Relaxed structures from a DFT study of the coherent interface of C54 TiSi2(001) with O-terminated α-quartz SiO2(0001)

They can include metastable forms and reference structures, such as a clean host or a free molecule. Learned potentials proposed many of the starting structures, and made any amorphous part.

A slab (O36Si37Ti11), relaxed in r2SCAN with the first 9 atoms held:
84
Lattice="7.1153 4.1324 0 -7.1577 4.1324 0 0 0 30.4796" pbc="T T F"
Si -4.846 4.959 23.313
Si -0.088 4.959 23.313
Si 4.669 4.959 23.313
O -5.346 3.617 23.952
O -0.588 3.617 23.952
O 4.169 3.617 23.952
O -2.389 1.909 24.48
O 2.369 1.909 24.48
O -0.031 6.042 24.48
Si 2.148 3.964 7.14
Si 2.154 6.573 7.123
Si -0.119 2.696 7.182
Si 4.549 2.733 7.216
Si -2.68 3.698 7.163
Ti -4.961 5.273 7.202
Ti -0.253 5.281 7.172
Ti 4.559 5.267 7.155
Si -0.23 7.847 7.202
Ti -0.179 1.15 9.211
Ti -2.61 5.262 9.174
Si -2.565 2.52 9.311
Si 2.208 2.561 9.304
Si -4.984 3.839 9.301
Si -0.278 3.885 9.329
Ti 2.133 5.279 9.342
Si 4.499 3.955 9.385
Si -0.192 6.627 9.369
Si -1.269 2.051 11.349
Si -6.241 4.487 11.362
Si -3.596 6 11.379
Ti -3.792 3.178 11.483
Ti 1.008 3.16 11.478
Si -1.423 4.604 11.464
Si 3.124 4.589 11.526
Ti -1.401 7.365 11.47
Si 0.818 5.814 11.639
Si -4.959 5.279 13.112
Si 4.725 5.252 13.112
Ti 0.989 7.356 13.65
Ti 3.608 3.081 13.719
Si 0.824 3.174 14.002
Si -3.459 2.985 14.058
O 2.097 3.95 14.881
O -0.103 8.076 14.925
O -2.519 3.844 15.032
O 2.329 6.494 14.991
O -0.058 2.423 15.145
O -2.759 6.423 15.138
Si 0.165 1.023 15.987
Si -2.329 5.133 16.014
Si 2.455 5.146 15.981
O 3.973 5.199 16.439
O -0.786 5.318 16.419
O 1.682 1.129 16.508
O 1.534 4.971 17.245
O -0.776 0.791 17.253
O -3.141 4.85 17.363
Si 0.011 5.032 17.822
Si 4.835 4.977 17.834
Si -4.665 4.972 17.898
O -0.469 3.648 18.446
O -5.205 3.603 18.51
O 4.319 3.617 18.483
O 2.346 2.036 18.942
O -2.431 2.052 18.868
O -0.101 6.196 18.902
Si -1.487 3.14 19.632
Si 3.294 3.136 19.672
Si 0.86 7.261 19.672
O -0.039 0.19 20.166
O -2.436 4.313 20.165
O 2.343 4.325 20.163
O -0.622 2.565 20.842
O 4.149 2.568 20.889
O 1.697 6.68 20.896
Si -0.051 1.183 21.474
Si -2.448 5.297 21.482
Si 2.302 5.297 21.488
O 1.437 1.378 22.02
O -0.958 5.498 22.017
O 3.79 5.511 22.026
O -0.986 0.6 22.621
O -3.386 4.712 22.625
O 1.373 4.698 22.632

A slab (O36Si35Ti10), relaxed in r2SCAN with the first 9 atoms held:
81
Lattice="7.1153 4.1324 0 -7.1577 4.1324 0 0 0 30.4796" pbc="T T F"
Si -4.846 4.959 23.313
Si -0.088 4.959 23.313
Si 4.669 4.959 23.313
O -5.346 3.617 23.952
O -0.588 3.617 23.952
O 4.169 3.617 23.952
O -2.389 1.909 24.48
O 2.369 1.909 24.48
O -0.031 6.042 24.48
Si 0.818 1.236 8.249
Ti -1.509 2.765 8.238
Si -3.941 4.074 8.215
Si 0.954 4.322 8.199
Si 5.555 4.353 8.238
Si -1.68 5.318 8.191
Si 3.177 5.674 8.205
Ti 0.752 6.924 8.227
Ti 3.199 2.776 8.276
Ti -1.631 6.886 10.212
Ti 0.88 2.789 10.289
Si 0.763 5.541 10.348
Si -1.539 1.413 10.421
Si -6.304 4.147 10.404
Si -1.503 4.153 10.368
Si 3.203 4.215 10.356
Si -3.988 5.506 10.402
Ti -3.921 2.793 10.48
Si -0.247 3.493 12.42
Si 4.494 3.53 12.363
Si -0.451 6.201 12.399
Si 1.953 1.915 12.54
Ti -2.735 4.779 12.505
Si -2.714 1.924 12.584
Si -5.303 3.41 12.55
Ti 1.978 4.903 12.554
Ti -0.33 0.644 12.681
Si 3.189 2.985 14.141
Si -1.533 3 14.219
Ti 0.392 6.895 14.594
O -0.221 0.392 14.746
O -2.439 4.36 14.674
O 2.389 4.369 14.691
O 4.02 2.559 15.487
O -0.769 2.691 15.64
O 1.874 6.704 15.64
Si -2.452 5.329 16.016
Si -0.071 1.308 16.125
Si 2.429 5.271 16.1
O -0.879 5.584 16.414
O 1.476 1.41 16.54
O 3.922 5.361 16.624
O 1.418 4.619 17.166
O -3.302 4.72 17.212
O -0.847 0.587 17.322
Si -4.797 4.984 17.827
Si -0.04 4.978 17.783
Si 4.779 4.91 17.945
O -0.698 3.635 18.33
O -5.344 3.595 18.383
O 4.24 3.512 18.48
O -0.071 6.091 18.913
O 2.322 1.938 18.989
O -2.436 1.916 19.051
Si 0.842 7.23 19.641
Si -1.524 3.11 19.663
Si 3.241 3.065 19.707
O -0.061 0.138 20.173
O -2.465 4.278 20.202
O 2.309 4.276 20.169
O -0.521 2.581 20.783
O 1.761 6.675 20.814
O 4.13 2.54 20.914
Si -0.032 1.175 21.457
Si -2.452 5.278 21.511
Si 2.31 5.291 21.47
O 1.462 1.351 21.991
O -0.954 5.493 22.008
O 3.796 5.497 22.009
O -0.984 0.636 22.607
O 1.372 4.726 22.619
O -3.373 4.695 22.662

A slab (O36Si41Ti13), relaxed in r2SCAN with the first 9 atoms held:
90
Lattice="7.1153 4.1324 0 -7.1577 4.1324 0 0 0 30.4796" pbc="T T F"
Si -4.712 3.306 23.313
Si 0.046 3.306 23.313
Si 4.804 3.306 23.313
O -4.212 4.648 23.952
O 0.546 4.648 23.952
O 5.304 4.648 23.952
O -0.011 2.223 24.48
O -2.411 6.355 24.48
O 2.346 6.355 24.48
Ti 1.428 1.389 6.047
Si -0.962 2.701 6.035
Si 3.849 2.928 6.049
Si 6.123 4.261 6.02
Ti 3.727 5.539 6.035
Si -3.388 3.997 6.083
Si 1.322 4.006 6.061
Ti -0.998 5.528 6.054
Si 1.35 7.047 6.095
Ti -3.359 5.533 8.126
Si -0.976 6.945 8.133
Si -3.309 2.781 8.21
Si 1.432 2.792 8.182
Si -1.024 4.109 8.161
Si -5.786 4.161 8.215
Si 3.716 4.152 8.176
Ti 1.37 5.523 8.151
Ti -0.982 1.405 8.26
Si 2.603 2.091 10.282
Ti -4.571 3.433 10.312
Ti 0.189 3.464 10.336
Ti 5 3.491 10.268
Si -2.173 4.885 10.325
Si 2.586 4.854 10.324
Si 0.158 6.191 10.32
Si 0.247 0.746 10.411
Si -2.198 2.097 10.414
Si -4.553 4.903 12.345
Si -0.03 4.903 12.405
Si -2.264 6.247 12.398
Si 0.329 2.159 12.533
Ti 2.601 3.465 12.51
Si 4.875 4.739 12.453
Si 2.707 6.208 12.489
Ti 0.226 7.601 12.487
Ti -2.278 3.54 12.664
Si 1.411 5.246 14.146
Si -0.823 1.087 14.195
O 2.31 3.891 14.644
Ti -4.489 3.954 14.605
O -2.511 3.676 14.652
O 0.186 8.081 14.772
O -4.48 5.577 15.42
O 0.657 5.674 15.542
O -1.604 1.459 15.593
Si 2.303 2.899 15.992
Si -2.299 2.851 16.053
Si 0.004 7.045 16.098
O -3.891 2.78 16.485
O -1.504 6.892 16.545
O 0.814 2.86 16.568
O 3.293 3.497 17.099
O -1.518 3.577 17.23
O 0.917 7.669 17.25
Si 4.737 3.29 17.812
Si -4.728 3.272 17.88
Si -0.033 3.34 17.879
O -4.157 4.656 18.396
O 0.515 4.727 18.439
O 5.278 4.686 18.372
O 0.002 2.206 18.993
O -2.376 6.344 18.982
O 2.461 6.27 18.979
Si -0.913 1.036 19.654
Si -3.259 5.176 19.677
Si 1.487 5.167 19.69
O -2.315 3.996 20.188
O 2.402 3.953 20.167
O -0.007 8.119 20.162
O -1.846 1.566 20.829
O -4.219 5.689 20.837
O 0.588 5.737 20.866
Si -2.357 2.967 21.481
Si 2.399 2.952 21.48
Si 0.007 7.126 21.483
O -3.855 2.78 21.995
O 0.906 2.765 22.003
O -1.484 6.904 22.005
O -1.421 3.524 22.632
O 3.341 3.528 22.617
O -6.174 3.569 22.627

A slab (O36Si41Ti13), relaxed in r2SCAN with the first 9 atoms held:
90
Lattice="7.1153 4.1324 0 -7.1577 4.1324 0 0 0 30.4796" pbc="T T F"
Si -4.846 4.959 23.313
Si -0.088 4.959 23.313
Si 4.669 4.959 23.313
O -5.346 3.617 23.952
O -0.588 3.617 23.952
O 4.169 3.617 23.952
O -2.389 1.909 24.48
O 2.369 1.909 24.48
O -0.031 6.042 24.48
Si -1.652 1.198 6.124
Ti -3.952 2.748 6.134
Ti 0.767 2.757 6.12
Si 3.189 4.017 6.086
Si -6.255 4.271 6.119
Si -3.991 5.585 6.094
Ti -1.568 6.857 6.119
Si -1.577 4.273 6.184
Si 0.805 5.356 6.19
Si 0.749 1.353 8.244
Ti -1.609 2.724 8.211
Si -3.937 4.167 8.228
Si 3.125 5.452 8.2
Ti 0.79 6.891 8.225
Ti 3.177 2.739 8.32
Si 0.809 4.117 8.304
Si 5.608 4.114 8.251
Si -1.629 5.492 8.308
Ti 4.324 4.773 10.33
Si -0.401 2.064 10.394
Si -2.785 3.403 10.392
Ti -5.159 4.841 10.372
Si 1.98 6.198 10.384
Si -0.409 7.542 10.406
Si 1.96 3.417 10.457
Ti -0.402 4.789 10.456
Si -2.79 6.174 10.477
Si -2.755 1.961 12.438
Si -5.001 3.44 12.39
Si -0.473 3.249 12.549
Si 4.518 3.472 12.462
Si -0.527 6.2 12.546
Ti -0.372 0.65 12.598
Si 1.831 2.075 12.554
Ti 1.946 4.812 12.569
Ti -2.719 4.714 12.673
Si 3.166 2.969 14.217
Si 0.828 7.073 14.178
Ti -2.016 2.703 14.633
O -0.005 0.14 14.744
O 2.25 4.309 14.715
O -2.59 4.501 14.729
O 1.738 6.71 15.497
O -0.499 2.516 15.617
O 4.007 2.673 15.601
Si 2.327 5.305 16.035
Si 0.068 1.096 16.111
Si -2.456 5.428 16.104
O 3.914 5.536 16.404
O -0.911 5.538 16.533
O 1.568 1.224 16.61
O 6.204 4.602 17.218
O 1.467 4.74 17.242
O -3.241 4.71 17.299
Si -0.04 4.989 17.835
Si 4.735 4.958 17.801
Si -4.73 4.902 17.931
O 4.062 3.621 18.336
O -0.589 3.597 18.379
O -5.274 3.509 18.472
O -2.433 1.957 18.912
O 2.326 1.905 19.039
O -0.09 6.078 18.992
Si -1.517 3.097 19.64
Si 3.229 3.098 19.667
Si 0.843 7.2 19.704
O -0.043 0.146 20.17
O -2.463 4.269 20.17
O 2.288 4.268 20.202
O -0.596 2.543 20.81
O 4.231 2.574 20.789
O 1.735 6.667 20.905
Si -0.046 1.161 21.472
Si -2.433 5.302 21.459
Si 2.306 5.273 21.508
O 1.441 1.368 22.008
O -0.938 5.481 21.989
O 3.805 5.488 22.004
O -0.985 0.597 22.619
O -3.384 4.76 22.607
O 1.384 4.696 22.661

A slab (O36Si41Ti13), relaxed in r2SCAN with the first 9 atoms held:
90
Lattice="7.1153 4.1324 0 -7.1577 4.1324 0 0 0 30.4796" pbc="T T F"
Si -4.712 3.306 23.313
Si 0.046 3.306 23.313
Si 4.804 3.306 23.313
O -4.212 4.648 23.952
O 0.546 4.648 23.952
O 5.304 4.648 23.952
O -0.011 2.223 24.48
O -2.411 6.355 24.48
O 2.346 6.355 24.48
Si -0.915 2.908 6.048
Si 1.359 4.241 6.02
Ti -1.037 5.52 6.035
Ti 3.78 5.502 6.048
Si 1.39 6.813 6.035
Ti 1.395 1.377 6.055
Si 3.743 2.895 6.095
Si -3.443 3.987 6.061
Si 6.12 3.977 6.084
Ti -0.966 1.381 8.126
Si 1.417 2.793 8.133
Si -3.332 2.772 8.182
Si -5.788 4.089 8.161
Si -1.049 4.132 8.176
Si 3.723 4.141 8.215
Ti -3.394 5.504 8.152
Si -0.958 6.894 8.21
Ti 1.369 5.518 8.261
Si 0.222 0.735 10.325
Si 2.553 2.041 10.32
Si -2.16 2.073 10.282
Ti -4.574 3.446 10.336
Ti 4.939 3.415 10.312
Ti 0.237 3.474 10.268
Si -2.177 4.835 10.324
Si 2.599 4.86 10.41
Si 0.154 6.211 10.415
Si 4.957 4.885 12.343
Si 0.132 2.098 12.398
Si -4.793 4.886 12.406
Ti -2.161 3.448 12.512
Ti 2.621 3.452 12.488
Si 0.112 4.72 12.454
Si -2.055 6.192 12.489
Si 2.681 6.275 12.532
Ti 0.076 7.656 12.663
Si -3.352 5.233 14.146
Si 1.53 5.206 14.195
O -2.453 3.878 14.643
Ti 5.024 3.942 14.605
O -0.157 7.796 14.651
O 2.582 3.936 14.771
O -2.082 1.433 15.42
O -4.102 5.663 15.543
O 0.752 5.581 15.594
Si -2.456 2.888 15.993
Si 2.403 2.902 16.099
Si 0.058 6.973 16.054
O 0.896 2.749 16.547
O -1.534 6.904 16.486
O -3.944 2.849 16.57
O -1.466 3.488 17.097
O 3.316 3.529 17.249
O 0.839 7.702 17.228
Si -0.022 3.283 17.812
Si -4.792 3.333 17.879
Si 4.786 3.265 17.88
O 5.357 4.65 18.396
O -4.244 4.721 18.439
O 0.519 4.68 18.373
O 0.023 2.206 18.983
O -2.299 6.264 18.98
O 2.356 6.333 18.995
Si -0.861 1.038 19.678
Si -3.273 5.161 19.69
Si 1.442 5.163 19.655
O -2.356 3.948 20.166
O 2.392 3.981 20.161
O 0.042 8.123 20.187
O -1.82 1.552 20.838
O 0.51 5.693 20.83
O -4.171 5.732 20.866
Si -2.358 2.948 21.48
Si 2.407 2.989 21.483
Si 0.001 7.095 21.481
O -3.852 2.763 22.004
O 0.917 2.77 22.006
O -1.497 6.91 21.996
O -1.416 3.527 22.616
O 3.342 3.567 22.626
O 0.937 7.655 22.631

A slab (O36Si35Ti10), relaxed in r2SCAN with the first 9 atoms held:
81
Lattice="7.1153 4.1324 0 -7.1577 4.1324 0 0 0 30.4796" pbc="T T F"
Si -4.846 4.959 23.313
Si -0.088 4.959 23.313
Si 4.669 4.959 23.313
O -5.346 3.617 23.952
O -0.588 3.617 23.952
O 4.169 3.617 23.952
O -2.389 1.909 24.48
O 2.369 1.909 24.48
O -0.031 6.042 24.48
Si 0.817 1.217 8.25
Ti -1.51 2.746 8.239
Si -3.942 4.055 8.216
Si 0.953 4.304 8.201
Si 5.554 4.334 8.239
Si -1.681 5.298 8.192
Si 3.176 5.654 8.206
Ti 0.752 6.905 8.228
Ti 3.198 2.757 8.276
Ti -1.633 6.866 10.213
Ti 0.878 2.771 10.29
Si 0.762 5.523 10.349
Si -1.54 1.394 10.422
Si -6.305 4.128 10.405
Si -1.504 4.135 10.368
Si 3.202 4.196 10.357
Si -3.989 5.488 10.403
Ti -3.922 2.774 10.482
Si -0.248 3.478 12.42
Si 4.494 3.514 12.363
Si -0.452 6.185 12.401
Si 1.953 1.898 12.541
Ti -2.735 4.762 12.505
Si -2.714 1.908 12.586
Si -5.304 3.393 12.551
Ti 1.977 4.887 12.555
Ti -0.33 0.628 12.682
Si 3.187 2.971 14.141
Si -1.534 2.986 14.22
Ti 0.39 6.88 14.597
O -0.221 0.378 14.748
O -2.44 4.347 14.676
O 2.389 4.356 14.692
O 4.023 2.548 15.485
O -0.765 2.681 15.639
O 1.876 6.693 15.638
Si -2.449 5.318 16.016
Si -0.069 1.297 16.125
Si 2.431 5.26 16.099
O -0.875 5.575 16.409
O 1.479 1.4 16.539
O 3.926 5.351 16.621
O 1.422 4.611 17.167
O -3.298 4.714 17.215
O -0.844 0.58 17.324
Si -4.794 4.978 17.828
Si -0.037 4.972 17.782
Si 4.781 4.904 17.945
O -0.697 3.631 18.329
O -5.341 3.591 18.384
O 4.242 3.508 18.482
O -0.07 6.087 18.91
O -2.436 1.913 19.048
O 2.322 1.934 18.987
Si 0.842 7.226 19.641
Si -1.524 3.106 19.662
Si 3.241 3.061 19.707
O -0.061 0.134 20.173
O -2.465 4.275 20.202
O 2.309 4.272 20.17
O -0.521 2.577 20.782
O 1.76 6.671 20.814
O 4.129 2.536 20.915
Si -0.032 1.172 21.456
Si -2.452 5.275 21.511
Si 2.31 5.288 21.471
O 1.462 1.35 21.99
O -0.954 5.491 22.007
O 3.796 5.495 22.009
O -0.983 0.634 22.607
O 1.372 4.724 22.62
O -3.373 4.693 22.663

A slab (O36Si33Ti9), relaxed in r2SCAN with the first 9 atoms held:
78
Lattice="7.1153 4.1324 0 -7.1577 4.1324 0 0 0 30.4796" pbc="T T F"
Si -4.846 4.959 23.313
Si -0.088 4.959 23.313
Si 4.669 4.959 23.313
O -5.346 3.617 23.952
O -0.588 3.617 23.952
O 4.169 3.617 23.952
O -2.389 1.909 24.48
O 2.369 1.909 24.48
O -0.031 6.042 24.48
Ti -1.802 1.346 8.811
Ti -4.202 5.479 8.811
Ti 0.556 5.479 8.811
Si -4.186 2.644 8.873
Si 0.571 2.644 8.873
Si -6.596 4.139 8.907
Si -1.838 4.139 8.907
Si 2.919 4.139 8.907
Si -1.829 6.776 8.873
Si -1.784 2.72 10.995
Si 2.973 2.72 10.995
Si -4.216 4.078 10.956
Si 0.542 4.078 10.956
Si 5.3 4.078 10.956
Si 0.573 6.852 10.995
Ti 0.56 1.364 11.137
Ti -1.84 5.496 11.137
Ti 2.918 5.496 11.137
Si -5.116 4.823 13.039
Si -0.359 4.823 13.039
Si 4.399 4.823 13.039
Ti -2.939 3.409 13.293
Ti 1.818 3.409 13.293
Ti -0.582 7.542 13.293
Si -0.649 2.213 13.387
Si -3.049 6.346 13.387
Si 1.709 6.346 13.387
O -0.225 2.201 14.993
O -2.541 3.801 15.005
O 2.217 3.801 15.005
O -2.625 6.334 14.993
O 2.132 6.334 14.993
O -0.183 7.934 15.005
Si 0.107 0.943 15.992
Si -2.293 5.075 15.992
Si 2.464 5.075 15.992
O 1.627 1.134 16.457
O -0.773 5.266 16.457
O 3.984 5.266 16.457
O -0.778 0.763 17.307
O -3.178 4.895 17.307
O 1.58 4.895 17.307
Si -4.703 4.986 17.84
Si 0.055 4.986 17.84
Si 4.813 4.986 17.84
O -5.22 3.617 18.478
O -0.462 3.617 18.478
O 4.295 3.617 18.478
O -2.439 2.032 18.913
O 2.319 2.032 18.913
O -0.081 6.164 18.913
Si -1.487 3.12 19.65
Si 3.271 3.12 19.65
Si 0.871 7.253 19.65
O -0.034 0.166 20.18
O -2.434 4.298 20.18
O 2.324 4.298 20.18
O -0.631 2.551 20.875
O 4.127 2.551 20.875
O 1.727 6.683 20.875
Si -0.053 1.163 21.476
Si -2.453 5.296 21.476
Si 2.305 5.296 21.476
O 1.433 1.372 22.03
O -0.967 5.504 22.03
O 3.791 5.504 22.03
O -0.982 0.586 22.639
O -3.382 4.718 22.639
O 1.376 4.718 22.639

A slab (O36Si35Ti10), relaxed in r2SCAN with the first 9 atoms held:
81
Lattice="7.1153 4.1324 0 -7.1577 4.1324 0 0 0 30.4796" pbc="T T F"
Si -4.846 4.959 23.313
Si -0.088 4.959 23.313
Si 4.669 4.959 23.313
O -5.346 3.617 23.952
O -0.588 3.617 23.952
O 4.169 3.617 23.952
O -2.389 1.909 24.48
O 2.369 1.909 24.48
O -0.031 6.042 24.48
Si 0.989 1.493 8.141
Si 1.014 4.008 8.132
Ti -1.416 2.778 8.237
Ti 3.422 2.798 8.206
Si -3.711 4.381 8.197
Si 5.822 4.36 8.194
Si -1.341 5.352 8.198
Si 3.297 5.371 8.163
Ti 0.998 6.935 8.18
Ti -3.711 2.781 10.207
Si 0.999 5.498 10.225
Ti -1.376 6.924 10.22
Si -6.123 4.195 10.281
Si 3.43 4.199 10.339
Si -1.38 1.384 10.405
Ti 0.999 2.784 10.404
Si -1.357 4.156 10.386
Si -3.804 5.573 10.367
Si -4.95 3.38 12.287
Si -0.121 6.15 12.304
Si 4.666 3.526 12.421
Si -2.667 1.952 12.525
Si 2.125 1.997 12.541
Si -0.194 3.641 12.502
Ti -2.629 4.845 12.474
Ti 2.154 4.818 12.507
Ti -0.093 0.623 12.591
Si -1.576 3.072 14.215
Si 3.283 3.075 14.187
Ti -5.106 4.345 14.514
O 0.089 0.483 14.607
O 2.429 4.463 14.648
O -2.577 4.386 14.749
O 2.028 6.896 15.456
O -0.853 2.649 15.626
O 3.998 2.612 15.582
Si -0.12 1.261 16.039
Si 2.403 5.444 16.012
Si -2.461 5.38 16.108
O 1.468 1.344 16.475
O 3.887 5.443 16.598
O -0.959 5.55 16.568
O 1.404 4.805 17.089
O 6.216 4.65 17.208
O -3.372 4.719 17.239
Si -0.033 4.997 17.818
Si 4.747 4.922 17.881
Si -4.847 4.986 17.862
O 4.19 3.536 18.436
O -5.408 3.605 18.398
O -0.566 3.592 18.369
O -2.373 1.91 19.009
O 2.245 1.991 18.963
O -0.074 6.055 19.005
Si -1.475 3.098 19.655
Si 3.218 3.089 19.682
Si 0.818 7.225 19.685
O -0.081 0.143 20.195
O -2.435 4.27 20.166
O 2.307 4.306 20.166
O -0.537 2.579 20.832
O 1.782 6.709 20.841
O 4.117 2.518 20.859
Si -0.04 1.174 21.483
Si -2.452 5.268 21.482
Si 2.315 5.309 21.477
O 1.458 1.357 21.998
O -0.964 5.496 22.009
O 3.808 5.494 22.004
O -0.977 0.618 22.634
O -3.384 4.694 22.63
O 1.372 4.737 22.616

A slab (O36Si35Ti10), relaxed in r2SCAN with the first 9 atoms held:
81
Lattice="7.1153 4.1324 0 -7.1577 4.1324 0 0 0 30.4796" pbc="T T F"
Si -4.846 4.959 23.313
Si -0.088 4.959 23.313
Si 4.669 4.959 23.313
O -5.346 3.617 23.952
O -0.588 3.617 23.952
O 4.169 3.617 23.952
O -2.389 1.909 24.48
O 2.369 1.909 24.48
O -0.031 6.042 24.48
Si 5.897 3.991 8.113
Si -1.275 5.592 8.115
Si 1.071 1.162 8.167
Ti -1.256 2.748 8.174
Ti 3.463 2.72 8.211
Si -3.553 4.3 8.164
Si 1.11 4.301 8.214
Si 3.485 5.268 8.199
Ti 1.155 6.852 8.237
Si -1.276 1.322 10.227
Ti -3.609 2.726 10.19
Ti 1.131 2.711 10.205
Si -1.255 4.161 10.267
Si -3.638 5.459 10.348
Si -5.941 4.118 10.357
Si 3.507 4.088 10.373
Si 1.12 5.472 10.417
Ti -1.221 6.86 10.363
Si -2.394 2.003 12.343
Si -0.131 3.336 12.276
Si 2.197 1.804 12.405
Si 4.77 3.594 12.388
Ti -0.097 0.678 12.465
Si -4.653 3.37 12.467
Si -0.123 6.108 12.541
Ti 2.249 4.645 12.646
Ti -2.42 4.798 12.606
Si 3.491 2.756 13.984
Si 0.992 7.262 14.225
Ti -0.211 4.267 14.523
O 0.133 0.367 14.603
O -2.182 4.603 14.624
O 1.817 4.552 14.761
O -0.381 2.731 15.48
O 3.935 2.609 15.553
O 1.658 6.894 15.662
Si 0.048 1.289 16.014
Si -2.459 5.377 16.048
Si 2.233 5.422 16.101
O -0.899 5.507 16.528
O 3.779 5.47 16.47
O 1.518 1.335 16.622
O -0.97 0.609 17.043
O -3.297 4.651 17.189
O 1.417 4.81 17.332
Si 4.696 4.974 17.748
Si -4.762 4.92 17.88
Si -0.074 5.012 17.915
O -5.328 3.539 18.444
O -0.627 3.611 18.41
O 4.178 3.583 18.35
O -2.438 1.93 18.916
O 2.396 1.896 19.02
O -0.174 6.13 19.033
Si 3.288 3.095 19.649
Si -1.557 3.077 19.656
Si 0.826 7.231 19.7
O -0.039 0.183 20.181
O -2.497 4.258 20.18
O 2.329 4.263 20.176
O -0.621 2.56 20.837
O 4.235 2.575 20.82
O 1.737 6.66 20.87
Si -0.049 1.184 21.486
Si -2.441 5.293 21.466
Si 2.311 5.267 21.483
O 1.441 1.384 22.019
O -0.946 5.471 21.996
O 3.801 5.492 22.008
O -0.98 0.601 22.633
O -3.384 4.749 22.622
O 1.378 4.701 22.636

A slab (O36Si37Ti11), relaxed in r2SCAN with the first 9 atoms held:
84
Lattice="7.1153 4.1324 0 -7.1577 4.1324 0 0 0 30.4796" pbc="T T F"
Si -4.846 4.959 23.313
Si -0.088 4.959 23.313
Si 4.669 4.959 23.313
O -5.346 3.617 23.952
O -0.588 3.617 23.952
O 4.169 3.617 23.952
O -2.389 1.909 24.48
O 2.369 1.909 24.48
O -0.031 6.042 24.48
Si 2.149 3.594 7.148
Si 2.178 6.637 7.14
Si -0.187 2.512 7.171
Si -2.61 3.607 7.169
Ti -4.98 5.118 7.189
Ti -0.215 5.115 7.166
Ti 4.539 5.115 7.167
Si -2.578 6.634 7.162
Si -0.266 7.711 7.16
Ti -0.192 0.971 9.21
Ti -2.605 5.128 9.232
Ti 2.165 5.117 9.194
Si -2.535 2.364 9.325
Si 2.224 2.379 9.329
Si -5.02 3.723 9.316
Si -0.252 3.739 9.332
Si 4.532 3.735 9.337
Si -0.214 6.492 9.336
Si -1.195 1.787 11.412
Si -1.593 4.284 11.418
Si 3.24 4.39 11.388
Si -6.144 4.485 11.43
Si 1.089 5.839 11.378
Ti -3.807 3 11.468
Ti 1.011 3.099 11.495
Si -3.813 5.757 11.46
Ti -1.421 7.177 11.479
Si 4.656 5.081 13.129
Si -0.338 5.182 13.118
Ti 3.394 2.951 13.619
Ti 0.962 7.291 13.576
Si -3.477 2.942 14.007
Si 0.732 3.288 14.079
O -7.011 4.141 14.819
O 2.089 3.947 14.894
O -3.002 6.226 15.021
O 2.308 6.484 14.959
O -2.541 3.726 15.054
O -0.133 2.532 15.227
Si 0.166 1.12 16.001
Si -2.439 5.06 15.992
Si 2.413 5.164 15.975
O -0.928 5.397 16.429
O 3.916 5.201 16.469
O 1.646 1.276 16.586
O -0.824 0.715 17.184
O 1.428 5.017 17.193
O -3.214 4.772 17.36
Si 4.811 4.945 17.827
Si -0.083 5.062 17.793
Si -4.71 4.968 17.936
O -0.522 3.65 18.397
O -5.292 3.586 18.477
O 4.293 3.582 18.474
O -2.417 2.008 18.878
O -0.167 6.178 18.927
O 2.354 1.982 19.036
Si -1.494 3.129 19.618
Si 3.3 3.119 19.699
Si 0.813 7.241 19.672
O -0.064 0.183 20.174
O -2.447 4.295 20.166
O 2.351 4.315 20.172
O -0.599 2.575 20.817
O 4.181 2.573 20.907
O 1.685 6.67 20.877
Si -0.05 1.191 21.469
Si -2.444 5.285 21.482
Si 2.301 5.298 21.487
O 1.439 1.375 22.018
O -0.952 5.482 22.011
O 3.788 5.519 22.028
O -0.985 0.618 22.622
O -3.386 4.708 22.627
O 1.377 4.702 22.637

A slab (O36Si39Ti12), relaxed in r2SCAN with the first 9 atoms held:
87
Lattice="7.1153 4.1324 0 -7.1577 4.1324 0 0 0 30.4796" pbc="T T F"
Si -4.846 4.959 23.313
Si -0.088 4.959 23.313
Si 4.669 4.959 23.313
O -5.346 3.617 23.952
O -0.588 3.617 23.952
O 4.169 3.617 23.952
O -2.389 1.909 24.48
O 2.369 1.909 24.48
O -0.031 6.042 24.48
Ti -1.86 1.089 6.927
Si -4.177 2.609 6.895
Si 0.52 2.602 6.912
Si 2.869 3.682 6.925
Si -1.895 3.879 6.87
Ti -4.291 5.217 6.904
Ti 0.529 5.213 6.899
Si -1.863 6.532 6.852
Si 0.406 7.814 6.91
Ti 0.49 1.075 8.985
Si -1.851 2.497 9.028
Si -4.302 3.823 9.035
Si 0.47 3.837 9.047
Si 5.235 3.789 9.005
Ti 2.879 5.218 8.98
Si 2.91 2.454 9.065
Ti -1.9 5.213 9.061
Si 0.522 6.597 9.05
Si -5.448 4.52 11.136
Si 4.095 4.52 11.119
Si -0.687 1.813 11.163
Ti -3.054 3.199 11.192
Ti 1.703 3.196 11.198
Si -0.664 4.514 11.163
Si 1.696 5.937 11.175
Si -3.079 5.955 11.207
Ti -0.698 7.318 11.193
Si 1.78 1.639 13.142
Si 4.143 5.766 13.13
Si -0.613 5.775 13.153
Si -0.696 0.484 13.291
Si -3.111 4.605 13.301
Si 1.658 4.616 13.296
Ti -0.724 3.119 13.574
Ti 4.031 3.13 13.577
Ti 1.631 7.255 13.574
O -2.531 4.155 14.814
O 2.228 4.153 14.813
O 6.985 4.152 14.81
O -0.425 2.54 15.306
O 4.329 2.542 15.307
O 1.94 6.675 15.303
Si 0.014 1.159 16.04
Si -2.387 5.296 16.043
Si 2.374 5.294 16.041
O 1.538 1.267 16.511
O -0.864 5.404 16.514
O 3.897 5.401 16.513
O -0.873 0.659 17.267
O -3.274 4.795 17.27
O 1.484 4.799 17.267
Si -4.778 4.964 17.847
Si -0.02 4.965 17.847
Si 4.74 4.962 17.848
O -5.321 3.574 18.419
O -0.562 3.575 18.418
O 4.195 3.574 18.42
O -2.458 1.95 18.983
O 2.296 1.952 18.983
O -0.103 6.083 18.985
Si -1.516 3.085 19.658
Si 3.24 3.085 19.658
Si 0.84 7.218 19.659
O -0.053 0.139 20.189
O -2.452 4.27 20.188
O 2.306 4.271 20.188
O -0.603 2.547 20.853
O 4.152 2.546 20.853
O 1.753 6.679 20.854
Si -0.049 1.156 21.474
Si -2.449 5.287 21.474
Si 2.308 5.288 21.474
O 1.439 1.362 22.019
O -0.961 5.494 22.02
O 3.797 5.494 22.02
O -0.979 0.595 22.642
O -3.379 4.726 22.642
O 1.379 4.726 22.642
